Relaxed structures from a DFT study of interstitial H at the intrinsic stacking fault on (111) in Al (Fm-3m)

They can include metastable forms, forms that only their symmetry keeps from distorting, and reference structures, such as a clean host or a free molecule. Many lattices were held, and may come from another functional. Learned potentials proposed many of the starting structures, and made any amorphous part.

A periodic cell with the fault and a point defect at one site (132 Al and 1 H atoms), relaxed in r2SCAN:
133
Lattice="8.4618 -4.8854 0 0 9.7708 0 0 0 25.3872" pbc="T T T"
Al 1.41 -0.815 2.278
Al 4.231 -0.816 2.275
Al 7.052 -0.815 2.278
Al 0.001 1.626 2.278
Al 2.819 1.626 2.278
Al 5.641 1.626 2.278
Al 8.461 1.627 2.278
Al 1.41 4.069 2.275
Al 4.23 4.07 2.278
Al 7.051 4.069 2.275
Al 2.821 6.513 2.278
Al 5.641 6.511 2.278
Al 5.635 -1.627 4.574
Al 1.41 0.812 4.589
Al 4.23 0.813 4.578
Al 7.051 0.812 4.58
Al 0 3.255 4.578
Al 2.82 3.255 4.578
Al 5.647 3.259 4.574
Al 1.41 5.691 4.574
Al 4.231 5.698 4.58
Al 7.052 5.698 4.578
Al 0 8.141 4.578
Al 2.82 8.141 4.578
Al 7.03 -2.432 6.869
Al 0.004 0 6.897
Al 2.817 0 6.897
Al 5.633 0.005 6.887
Al 8.459 -0.012 6.887
Al 1.41 2.437 6.897
Al 7.061 2.444 6.887
Al 4.252 2.453 6.869
Al 2.823 4.873 6.887
Al 5.649 4.891 6.887
Al 1.41 7.301 6.869
Al 4.221 7.33 6.887
Al 8.367 -3.204 9.154
Al 4.215 -0.807 9.192
Al 7.024 -0.798 9.188
Al 5.67 1.641 9.188
Al 8.46 1.595 9.188
Al 2.915 1.681 9.154
Al 1.41 4.051 9.192
Al 4.257 4.087 9.188
Al 7.067 4.079 9.192
Al 2.822 6.48 9.188
Al 5.612 6.527 9.188
Al 1.41 8.846 9.154
H 1.41 0.812 9.801
Al 7.056 -4.069 11.505
Al 5.635 -1.627 11.505
Al 8.46 -1.637 11.505
Al 4.225 0.817 11.505
Al 7.051 0.812 11.508
Al 2.821 3.249 11.505
Al 5.647 3.259 11.505
Al 1.41 5.691 11.505
Al 4.231 5.698 11.508
Al 0.006 8.143 11.505
Al 2.814 8.143 11.505
Al 1.41 0.812 11.649
Al 5.64 -3.257 13.831
Al 4.23 -0.816 13.831
Al 7.049 -0.816 13.831
Al 5.642 1.629 13.831
Al 1.41 4.069 13.831
Al 4.233 4.069 13.831
Al 7.051 4.07 13.831
Al 0.001 6.511 13.831
Al 2.819 6.511 13.831
Al 8.449 -3.251 13.871
Al 2.833 1.634 13.871
Al 1.41 8.94 13.871
Al 5.643 -1.631 16.148
Al 7.051 0.812 16.146
Al 5.639 3.254 16.148
Al 1.41 5.7 16.148
Al 4.231 5.698 16.146
Al 1.41 0.812 16.168
Al 4.235 0.81 16.155
Al 0 3.26 16.155
Al 2.82 3.26 16.155
Al 8.457 3.252 16.155
Al 7.047 5.695 16.155
Al 2.825 8.138 16.155
Al 7.051 -2.444 18.45
Al 4.231 2.441 18.45
Al 1.41 7.326 18.45
Al 2.823 -0.003 18.452
Al 5.643 -0.003 18.451
Al 1.41 2.444 18.452
Al 7.049 2.44 18.451
Al 0 4.886 18.451
Al 2.821 4.886 18.451
Al 5.639 4.883 18.451
Al 8.459 4.882 18.452
Al 4.232 7.325 18.451
Al 8.461 -3.258 20.757
Al 4.232 -0.817 20.758
Al 7.051 -0.816 20.756
Al 2.821 1.627 20.757
Al 5.641 1.627 20.756
Al 1.41 4.071 20.758
Al 4.231 4.069 20.756
Al 7.05 4.069 20.758
Al 0 6.512 20.756
Al 2.82 6.512 20.756
Al 5.641 6.512 20.756
Al 1.41 8.954 20.757
Al 5.642 -1.631 23.058
Al 8.461 -1.63 23.058
Al 1.41 0.812 23.058
Al 4.231 0.813 23.058
Al 7.051 0.812 23.056
Al 2.821 3.255 23.058
Al 5.64 3.255 23.058
Al 1.41 5.699 23.058
Al 4.231 5.698 23.056
Al 7.051 5.698 23.058
Al 0 8.14 23.058
Al 2.82 8.14 23.058
Al 7.051 -2.444 25.362
Al 2.82 -0.002 25.36
Al 5.642 -0.002 25.36
Al 8.461 -0.001 25.36
Al 1.41 2.441 25.36
Al 4.231 2.441 25.362
Al 7.051 2.44 25.36
Al 2.821 4.885 25.36
Al 5.64 4.884 25.36
Al 1.41 7.326 25.362
Al 4.231 7.325 25.36
Al 0 9.769 25.36

A periodic cell with the fault and a point defect at one site (132 Al and 1 H atoms), relaxed in r2SCAN:
133
Lattice="8.4618 -4.8854 0 0 9.7708 0 0 0 25.3872" pbc="T T T"
Al 8.46 -3.257 2.278
Al 4.229 -0.815 2.277
Al 7.051 -0.814 2.277
Al 2.819 1.628 2.278
Al 5.639 1.629 2.277
Al 8.46 1.628 2.278
Al 1.408 4.071 2.277
Al 4.23 4.07 2.277
Al 7.05 4.071 2.278
Al 2.82 6.514 2.277
Al 5.64 6.514 2.278
Al 1.409 8.956 2.278
Al 5.639 -1.629 4.581
Al 8.46 -1.628 4.579
Al 1.408 0.813 4.581
Al 4.23 0.815 4.581
Al 7.051 0.813 4.581
Al 2.82 3.256 4.581
Al 5.639 3.256 4.579
Al 8.46 3.258 4.581
Al 1.408 5.699 4.581
Al 4.229 5.7 4.581
Al 7.051 5.699 4.581
Al 2.82 8.142 4.579
Al 7.051 -2.444 6.887
Al 2.818 -0.001 6.887
Al 5.64 0 6.884
Al 8.46 -0.002 6.887
Al 1.408 2.442 6.887
Al 4.231 2.443 6.887
Al 7.05 2.443 6.887
Al 2.819 4.885 6.884
Al 5.641 4.885 6.887
Al 8.46 4.885 6.892
Al 1.409 7.329 6.887
Al 4.228 7.328 6.887
Al 8.46 -3.258 9.192
Al 4.231 -0.813 9.183
Al 7.048 -0.814 9.183
Al 2.82 1.629 9.184
Al 5.641 1.626 9.183
Al 8.46 1.627 9.184
Al 1.411 4.071 9.183
Al 4.228 4.073 9.183
Al 7.05 4.071 9.192
Al 2.818 6.511 9.183
Al 5.639 6.514 9.184
Al 1.409 8.956 9.192
Al 5.645 -1.631 11.499
Al 8.46 -1.608 11.486
Al 1.409 0.814 11.505
Al 4.225 0.811 11.499
Al 7.049 0.819 11.499
Al 5.622 3.246 11.486
Al 2.814 3.255 11.499
Al 8.46 3.256 11.505
Al 1.41 5.705 11.499
Al 4.234 5.696 11.499
Al 7.05 5.7 11.505
Al 2.837 8.132 11.486
Al 8.46 -3.184 13.791
Al 4.251 -0.823 13.828
Al 7.047 -0.791 13.828
Al 2.809 1.622 13.834
Al 5.621 1.614 13.828
Al 8.46 1.64 13.834
Al 6.986 4.034 13.791
Al 1.412 4.094 13.828
Al 4.208 4.062 13.828
Al 2.838 6.499 13.828
Al 5.65 6.508 13.834
Al 1.473 8.92 13.791
H 8.46 4.885 14.529
Al 8.46 -1.634 16.142
Al 5.644 3.259 16.142
Al 2.815 8.144 16.142
Al 5.635 -1.625 16.152
Al 1.43 0.826 16.167
Al 4.235 0.817 16.152
Al 7.05 0.808 16.152
Al 8.46 3.232 16.167
Al 2.824 3.26 16.152
Al 1.409 5.693 16.152
Al 4.224 5.702 16.152
Al 7.029 5.712 16.167
Al 5.64 0 18.449
Al 8.46 -0.004 18.448
Al 4.233 2.444 18.448
Al 2.819 4.885 18.449
Al 4.226 7.33 18.448
Al 7.049 -2.44 18.452
Al 2.822 -0.001 18.452
Al 1.41 2.446 18.452
Al 7.048 2.44 18.452
Al 5.637 4.884 18.452
Al 8.46 4.885 18.452
Al 1.411 7.325 18.452
Al 8.46 -3.258 20.757
Al 4.23 -0.815 20.758
Al 7.05 -0.814 20.758
Al 2.82 1.629 20.754
Al 5.639 1.627 20.758
Al 8.46 1.627 20.754
Al 1.409 4.072 20.758
Al 4.229 4.071 20.758
Al 7.051 4.071 20.757
Al 2.82 6.513 20.758
Al 5.639 6.514 20.754
Al 1.408 8.957 20.757
Al 5.64 -1.629 23.059
Al 8.46 -1.628 23.059
Al 1.41 0.815 23.058
Al 4.23 0.814 23.059
Al 7.05 0.814 23.059
Al 2.819 3.257 23.059
Al 5.639 3.256 23.059
Al 8.46 3.256 23.058
Al 1.409 5.699 23.059
Al 4.229 5.699 23.059
Al 7.049 5.7 23.058
Al 2.82 8.142 23.059
Al 7.051 -2.443 25.362
Al 2.819 -0.001 25.362
Al 5.64 0 25.361
Al 8.46 0 25.362
Al 1.408 2.443 25.362
Al 4.229 2.442 25.362
Al 7.05 2.443 25.362
Al 2.819 4.885 25.361
Al 5.64 4.885 25.362
Al 8.46 4.885 25.361
Al 1.409 7.328 25.362
Al 4.23 7.328 25.362

A periodic cell with the fault and a point defect at one site (132 Al and 1 H atoms), relaxed in r2SCAN:
133
Lattice="8.4618 -4.8854 0 0 9.7708 0 0 0 25.3872" pbc="T T T"
Al 4.231 -0.815 2.275
Al 7.051 -0.815 2.275
Al 0 1.628 2.274
Al 2.821 1.628 2.274
Al 5.64 1.627 2.275
Al 1.41 4.071 2.275
Al 4.23 4.07 2.275
Al 7.051 4.07 2.274
Al 0 6.512 2.274
Al 2.82 6.512 2.275
Al 5.64 6.513 2.274
Al 1.41 8.955 2.274
Al 5.641 -1.629 4.578
Al 1.41 0.813 4.577
Al 4.231 0.813 4.578
Al 7.05 0.813 4.578
Al -0.001 3.256 4.576
Al 2.82 3.256 4.578
Al 5.641 3.256 4.576
Al 1.41 5.699 4.578
Al 4.23 5.698 4.578
Al 7.051 5.699 4.577
Al -0.001 8.141 4.577
Al 2.82 8.141 4.576
Al 7.051 -2.444 6.884
Al 2.82 -0.001 6.884
Al 5.64 -0.001 6.886
Al 1.409 2.442 6.884
Al 4.233 2.444 6.882
Al 7.051 2.442 6.884
Al -0.001 4.881 6.882
Al 2.82 4.884 6.886
Al 5.641 4.885 6.884
Al 1.41 7.327 6.884
Al 4.227 7.329 6.882
Al -0.001 9.77 6.886
Al 4.227 -0.813 9.185
Al 7.051 -0.819 9.185
Al -0.001 1.626 9.185
Al 2.829 1.633 9.175
Al 5.644 1.63 9.185
Al 1.409 4.066 9.185
Al 4.234 4.072 9.185
Al 7.052 4.071 9.185
Al -0.001 6.503 9.175
Al 2.817 6.515 9.185
Al 5.632 6.518 9.176
Al 1.408 8.956 9.185
Al 5.63 -1.622 11.497
Al 1.448 0.836 11.472
Al 4.243 0.819 11.497
Al 7.05 0.8 11.497
Al -0.001 3.246 11.506
Al 2.831 3.264 11.497
Al 5.649 3.261 11.506
Al 1.411 5.685 11.497
Al 4.219 5.705 11.497
Al 7.014 5.72 11.472
Al -0.001 8.097 11.472
Al 2.811 8.146 11.505
H 8.449 4.891 12.666
Al 4.242 -0.821 13.831
Al 7.05 -0.802 13.832
Al 2.812 1.622 13.823
Al 5.63 1.62 13.832
Al 1.411 4.083 13.832
Al 4.218 4.065 13.832
Al 0 6.523 13.823
Al 2.831 6.506 13.831
Al 5.649 6.508 13.823
Al 0 1.672 13.858
Al 7.013 4.048 13.858
Al 1.446 8.935 13.855
Al 5.644 -1.632 16.144
Al 1.409 0.812 16.144
Al 4.227 0.811 16.144
Al 7.051 0.817 16.144
Al 2.817 3.254 16.144
Al 1.41 5.702 16.144
Al 4.234 5.697 16.144
Al 7.052 5.698 16.144
Al 0 8.143 16.144
Al 0 3.266 16.154
Al 5.632 3.251 16.154
Al 2.829 8.136 16.152
Al 7.051 -2.444 18.445
Al 2.82 -0.001 18.445
Al 5.641 -0.001 18.443
Al 1.41 2.441 18.445
Al 4.227 2.44 18.447
Al 7.051 2.442 18.445
Al 0 4.888 18.447
Al 2.82 4.884 18.443
Al 5.641 4.884 18.445
Al 1.41 7.327 18.445
Al 4.234 7.325 18.446
Al 0 9.77 18.442
Al 4.231 -0.815 20.751
Al 7.051 -0.816 20.751
Al 0 1.627 20.751
Al 2.82 1.627 20.752
Al 5.642 1.627 20.751
Al 1.411 4.07 20.751
Al 4.231 4.071 20.751
Al 7.051 4.07 20.751
Al 0 6.513 20.752
Al 2.82 6.512 20.751
Al 5.641 6.513 20.752
Al 1.41 8.955 20.751
Al 5.641 -1.629 23.053
Al 1.41 0.813 23.054
Al 4.231 0.813 23.053
Al 7.051 0.812 23.053
Al 0 3.256 23.054
Al 2.821 3.256 23.053
Al 5.641 3.255 23.054
Al 1.411 5.698 23.053
Al 4.23 5.698 23.053
Al 7.051 5.699 23.054
Al 0 8.141 23.054
Al 2.821 8.141 23.054
Al 7.051 -2.444 25.358
Al 2.82 -0.001 25.358
Al 5.641 -0.001 25.358
Al 1.41 2.442 25.358
Al 4.231 2.442 25.358
Al 7.051 2.442 25.358
Al 0 4.884 25.358
Al 2.82 4.884 25.358
Al 5.641 4.884 25.358
Al 1.41 7.327 25.358
Al 4.231 7.327 25.358
Al 0 9.77 25.358

A periodic cell with the fault and a point defect at one site (132 Al and 1 H atoms), relaxed in r2SCAN:
133
Lattice="8.4618 -4.8854 0 0 9.7708 0 0 0 25.3872" pbc="T T T"
Al 5.639 -3.256 2.284
Al 8.461 -3.257 2.283
Al 1.408 -0.813 2.283
Al 4.23 -0.814 2.283
Al 7.05 -0.812 2.283
Al 2.82 1.63 2.284
Al 5.639 1.629 2.283
Al 8.461 1.629 2.284
Al 1.409 4.073 2.283
Al 4.229 4.072 2.283
Al 7.051 4.072 2.283
Al 2.82 6.514 2.283
Al 7.049 -4.07 4.585
Al 2.82 -1.628 4.583
Al 5.639 -1.627 4.584
Al 8.461 -1.627 4.583
Al 1.41 0.816 4.585
Al 4.23 0.815 4.584
Al 7.05 0.815 4.584
Al 2.82 3.258 4.584
Al 5.639 3.257 4.583
Al 8.461 3.257 4.585
Al 1.409 5.7 4.584
Al 4.229 5.701 4.584
Al 8.461 -4.885 6.892
Al 4.231 -2.442 6.89
Al 7.051 -2.441 6.892
Al 2.82 0 6.892
Al 5.64 0.001 6.89
Al 8.461 0.002 6.89
Al 1.409 2.444 6.892
Al 4.229 2.443 6.89
Al 7.05 2.444 6.892
Al 2.819 4.886 6.89
Al 5.64 4.886 6.892
Al 1.41 7.329 6.892
Al 5.641 -3.257 9.188
Al 8.461 -3.256 9.191
Al 1.409 -0.813 9.191
Al 4.23 -0.814 9.185
Al 7.05 -0.813 9.185
Al 2.818 1.629 9.188
Al 5.639 1.629 9.185
Al 8.461 1.63 9.188
Al 1.409 4.073 9.185
Al 4.229 4.072 9.185
Al 7.051 4.072 9.191
Al 2.82 6.515 9.185
Al 7.051 -4.071 11.508
Al 2.819 -1.628 11.5
Al 5.64 -1.625 11.496
Al 8.461 -1.628 11.5
Al 1.408 0.814 11.508
Al 4.232 0.813 11.496
Al 7.048 0.814 11.496
Al 2.819 3.261 11.496
Al 5.64 3.258 11.5
Al 8.461 3.259 11.508
Al 1.412 5.7 11.496
Al 4.228 5.699 11.496
Al 8.461 -3.259 13.836
Al 5.616 -3.242 13.808
Al 1.406 -0.812 13.836
Al 4.221 -0.807 13.824
Al 7.049 -0.824 13.824
Al 2.843 1.643 13.808
Al 5.65 1.633 13.824
Al 8.461 1.601 13.808
Al 1.411 4.062 13.824
Al 4.238 4.079 13.824
Al 7.053 4.074 13.836
Al 2.81 6.519 13.824
Al 6.958 -4.017 16.101
Al 2.803 -1.618 16.145
Al 5.613 -1.61 16.141
Al 8.461 -1.646 16.145
Al 4.258 0.829 16.141
Al 7.048 0.783 16.141
Al 1.501 0.868 16.101
Al 8.461 3.151 16.101
Al 2.846 3.276 16.141
Al 5.656 3.267 16.145
Al 1.411 5.669 16.141
Al 4.201 5.714 16.141
H 8.461 -4.885 16.744
Al 4.222 -2.437 18.445
Al 7.05 -2.449 18.443
Al 2.814 0.005 18.443
Al 5.64 0.001 18.448
Al 8.461 -0.008 18.445
Al 1.409 2.437 18.443
Al 4.237 2.448 18.445
Al 7.056 2.447 18.443
Al 2.819 4.886 18.448
Al 5.646 4.89 18.443
Al 1.403 7.332 18.443
Al 8.461 -4.885 18.578
Al 5.639 -3.255 20.754
Al 8.461 -3.243 20.79
Al 1.42 -0.82 20.79
Al 4.23 -0.814 20.755
Al 7.051 -0.813 20.755
Al 2.821 1.63 20.754
Al 5.639 1.63 20.755
Al 8.461 1.628 20.754
Al 1.408 4.072 20.755
Al 4.23 4.071 20.755
Al 7.039 4.065 20.79
Al 2.82 6.515 20.755
Al 7.048 -4.069 23.071
Al 2.825 -1.631 23.069
Al 5.64 -1.627 23.06
Al 8.461 -1.622 23.069
Al 1.412 0.817 23.071
Al 4.23 0.815 23.06
Al 7.05 0.815 23.06
Al 2.819 3.258 23.06
Al 5.635 3.255 23.069
Al 8.461 3.255 23.071
Al 1.41 5.701 23.06
Al 4.229 5.7 23.06
Al 8.461 -4.885 25.37
Al 4.232 -2.443 25.368
Al 7.05 -2.441 25.369
Al 2.82 0 25.369
Al 5.64 0.001 25.366
Al 8.461 0.004 25.368
Al 1.409 2.445 25.369
Al 4.227 2.442 25.368
Al 7.049 2.443 25.369
Al 2.819 4.886 25.366
Al 5.639 4.886 25.369
Al 1.41 7.328 25.369

A periodic cell with the fault and a point defect at one site (132 Al and 1 H atoms), relaxed in r2SCAN:
133
Lattice="8.4618 -4.8854 0 0 9.7708 0 0 0 25.3872" pbc="T T T"
Al 5.641 -3.255 2.284
Al 1.41 -0.812 2.284
Al 4.231 -0.812 2.284
Al 7.058 -0.816 2.289
Al 0 1.63 2.284
Al 2.821 1.63 2.274
Al 5.641 1.63 2.284
Al 1.411 4.073 2.284
Al 4.23 4.073 2.284
Al 7.045 4.069 2.289
Al 0 6.516 2.284
Al 2.821 6.524 2.289
Al 7.051 -4.069 4.585
Al 2.821 -1.626 4.588
Al 5.641 -1.627 4.585
Al 1.411 0.816 4.585
Al 4.23 0.816 4.585
Al 7.052 0.817 4.585
Al 0 3.259 4.588
Al 2.821 3.258 4.585
Al 5.641 3.259 4.588
Al 1.41 5.701 4.585
Al 4.232 5.701 4.585
Al 0.001 8.144 4.585
Al 4.231 -2.442 6.893
Al 7.051 -2.441 6.893
Al 0 0.002 6.893
Al 2.821 0.002 6.894
Al 5.641 0.002 6.893
Al 1.41 2.444 6.894
Al 4.231 2.444 6.894
Al 7.052 2.445 6.893
Al 0 4.888 6.893
Al 2.821 4.887 6.893
Al 5.642 4.888 6.893
Al 1.41 7.329 6.893
Al 5.641 -3.255 9.191
Al 1.41 -0.813 9.189
Al 4.232 -0.813 9.189
Al 7.051 -0.812 9.19
Al -0.001 1.63 9.189
Al 2.821 1.63 9.189
Al 5.642 1.63 9.189
Al 1.41 4.074 9.189
Al 4.231 4.074 9.189
Al 7.052 4.073 9.19
Al 0 6.516 9.191
Al 2.821 6.515 9.19
Al 7.051 -4.07 11.501
Al 2.821 -1.628 11.5
Al 5.642 -1.627 11.501
Al 8.46 -1.626 11.5
Al 1.41 0.816 11.5
Al 4.232 0.816 11.5
Al 7.052 0.816 11.501
Al 2.821 3.26 11.5
Al 5.643 3.26 11.5
Al 1.41 5.702 11.501
Al 4.231 5.702 11.501
Al -0.001 8.144 11.501
Al 5.641 -3.255 13.827
Al 8.461 -3.255 13.824
Al 1.41 -0.813 13.824
Al 4.231 -0.813 13.824
Al 7.049 -0.811 13.825
Al 2.821 1.63 13.823
Al 5.642 1.631 13.824
Al 1.409 4.074 13.824
Al 4.232 4.074 13.824
Al 7.054 4.074 13.825
Al 0 6.516 13.827
Al 2.821 6.513 13.825
Al 7.051 -4.069 16.141
Al 5.641 -1.627 16.141
Al 8.457 -1.624 16.133
Al 1.408 0.814 16.13
Al 4.234 0.814 16.13
Al 7.052 0.816 16.141
Al 2.821 3.262 16.13
Al 5.646 3.261 16.133
Al 1.41 5.702 16.141
Al 4.231 5.702 16.141
Al 0 8.144 16.141
Al 2.821 8.139 16.133
Al 8.46 -4.884 18.442
Al 4.231 -2.441 18.441
Al 7.052 -2.441 18.441
Al 2.821 -0.01 18.41
Al 5.643 0.001 18.442
Al 7.051 2.445 18.441
Al 1.4 2.45 18.41
Al 4.241 2.45 18.41
Al 0 4.887 18.441
Al 2.821 4.889 18.442
Al 5.641 4.887 18.441
Al 1.411 7.33 18.441
Al 2.821 1.63 20.629
Al 5.641 -3.255 20.748
Al 0 6.516 20.748
Al 1.411 -0.806 20.753
Al 4.23 -0.806 20.753
Al 7.06 -0.817 20.751
Al 0.006 1.627 20.753
Al 5.635 1.627 20.753
Al 1.416 4.069 20.753
Al 4.225 4.069 20.753
Al 7.043 4.068 20.751
Al 2.821 6.525 20.751
H 2.821 1.63 22.479
Al 2.821 -1.609 23.056
Al 5.667 -1.643 23.058
Al 1.314 0.76 23.095
Al 4.327 0.76 23.095
Al 7.079 0.802 23.058
Al 0.015 3.25 23.056
Al 5.626 3.25 23.056
Al 8.436 3.242 23.058
Al 2.821 3.37 23.095
Al 1.409 5.732 23.058
Al 4.233 5.732 23.058
Al 7.024 5.688 23.058
Al 4.233 -2.431 25.367
Al 7.059 -2.448 25.367
Al 2.821 0.005 25.355
Al 5.663 -0.011 25.383
Al 1.413 2.443 25.355
Al 4.228 2.443 25.355
Al 7.044 2.437 25.367
Al 0.01 4.884 25.367
Al 2.821 4.912 25.383
Al 5.631 4.884 25.367
Al 8.44 4.875 25.383
Al 1.408 7.34 25.367

A periodic cell with the fault and a point defect at one site (132 Al and 1 H atoms), relaxed in r2SCAN:
133
Lattice="8.4618 -4.8854 0 0 9.7708 0 0 0 25.3872" pbc="T T T"
H 1.411 0.813 1.132
Al 8.433 -3.241 2.305
Al 4.223 -0.811 2.281
Al 7.044 -0.811 2.286
Al 2.851 1.644 2.305
Al 5.65 1.632 2.286
Al 1.411 4.061 2.281
Al 4.239 4.075 2.286
Al 7.06 4.075 2.281
Al 0 6.503 2.286
Al 2.821 6.503 2.286
Al 5.634 6.517 2.286
Al 1.411 8.921 2.305
Al 5.637 -1.627 4.589
Al 8.459 -1.625 4.597
Al 1.411 0.813 4.582
Al 4.237 0.813 4.597
Al 7.052 0.813 4.591
Al 2.824 3.26 4.597
Al 5.646 3.258 4.589
Al 8.46 3.251 4.597
Al 1.411 5.693 4.589
Al 4.231 5.698 4.591
Al 7.047 5.699 4.597
Al 2.824 8.136 4.597
Al 7.05 -2.443 6.899
Al 0.004 0.001 6.897
Al 2.818 0.001 6.897
Al 5.641 0 6.901
Al 1.411 2.437 6.897
Al 4.233 2.442 6.899
Al 7.053 2.442 6.901
Al 0 4.883 6.901
Al 2.822 4.883 6.901
Al 5.643 4.885 6.901
Al 1.411 7.325 6.899
Al 4.23 7.327 6.901
Al 5.642 -3.258 9.198
Al 1.411 -0.815 9.197
Al 4.23 -0.815 9.197
Al 7.052 -0.816 9.198
Al 0.001 1.627 9.197
Al 2.821 1.627 9.197
Al 5.642 1.628 9.198
Al 1.411 4.069 9.197
Al 4.232 4.07 9.198
Al 7.053 4.07 9.197
Al 0.001 6.512 9.198
Al 2.821 6.512 9.198
Al 7.052 -4.072 11.509
Al 5.642 -1.63 11.51
Al 1.411 0.813 11.508
Al 4.232 0.813 11.509
Al 7.052 0.813 11.509
Al 0 3.256 11.509
Al 2.822 3.256 11.509
Al 5.642 3.256 11.51
Al 1.411 5.698 11.51
Al 4.231 5.698 11.509
Al 0.001 8.141 11.509
Al 2.821 8.141 11.509
Al 5.642 -3.257 13.834
Al 1.411 -0.816 13.834
Al 4.232 -0.816 13.833
Al 7.051 -0.816 13.834
Al 0.001 1.627 13.834
Al 2.821 1.627 13.834
Al 5.642 1.628 13.834
Al 1.411 4.071 13.833
Al 4.232 4.069 13.834
Al 7.051 4.069 13.833
Al 0.002 6.512 13.834
Al 2.82 6.512 13.834
Al 2.822 -1.63 16.146
Al 5.642 -1.63 16.145
Al 1.411 0.813 16.146
Al 4.232 0.812 16.146
Al 7.052 0.813 16.146
Al 0.001 3.256 16.146
Al 2.821 3.256 16.146
Al 5.641 3.255 16.145
Al 1.411 5.699 16.145
Al 4.231 5.698 16.146
Al 7.052 5.698 16.146
Al 0 8.141 16.146
Al 4.232 -2.444 18.443
Al 7.053 -2.445 18.443
Al 0.001 -0.001 18.444
Al 2.821 -0.001 18.444
Al 5.642 -0.002 18.443
Al 1.411 2.441 18.444
Al 4.23 2.441 18.443
Al 7.052 2.442 18.443
Al 0.001 4.884 18.443
Al 2.821 4.884 18.443
Al 5.642 4.884 18.443
Al 1.411 7.328 18.443
Al 7.054 -0.816 20.749
Al 5.64 1.626 20.749
Al 4.23 4.069 20.749
Al 0 6.514 20.749
Al 2.821 6.514 20.749
Al 5.643 6.512 20.749
Al 1.411 -0.811 20.753
Al 4.233 -0.816 20.751
Al 0.004 1.625 20.753
Al 2.817 1.625 20.753
Al 1.411 4.071 20.751
Al 7.051 4.069 20.751
Al 8.46 -1.625 23.048
Al 4.237 0.812 23.048
Al 2.823 3.26 23.048
Al 8.459 3.252 23.048
Al 7.047 5.698 23.048
Al 2.824 8.137 23.048
Al 5.647 -1.633 23.055
Al 1.411 0.813 23.063
Al 7.052 0.813 23.054
Al 5.637 3.253 23.055
Al 1.411 5.704 23.055
Al 4.231 5.698 23.054
Al 2.85 -0.018 25.342
Al 1.411 2.475 25.342
Al 8.433 4.867 25.342
Al 4.24 -2.449 25.36
Al 7.061 -2.449 25.364
Al 5.65 -0.006 25.36
Al 4.223 2.436 25.364
Al 7.044 2.437 25.36
Al 0.001 4.894 25.36
Al 2.821 4.894 25.36
Al 5.634 4.879 25.36
Al 1.411 7.337 25.364
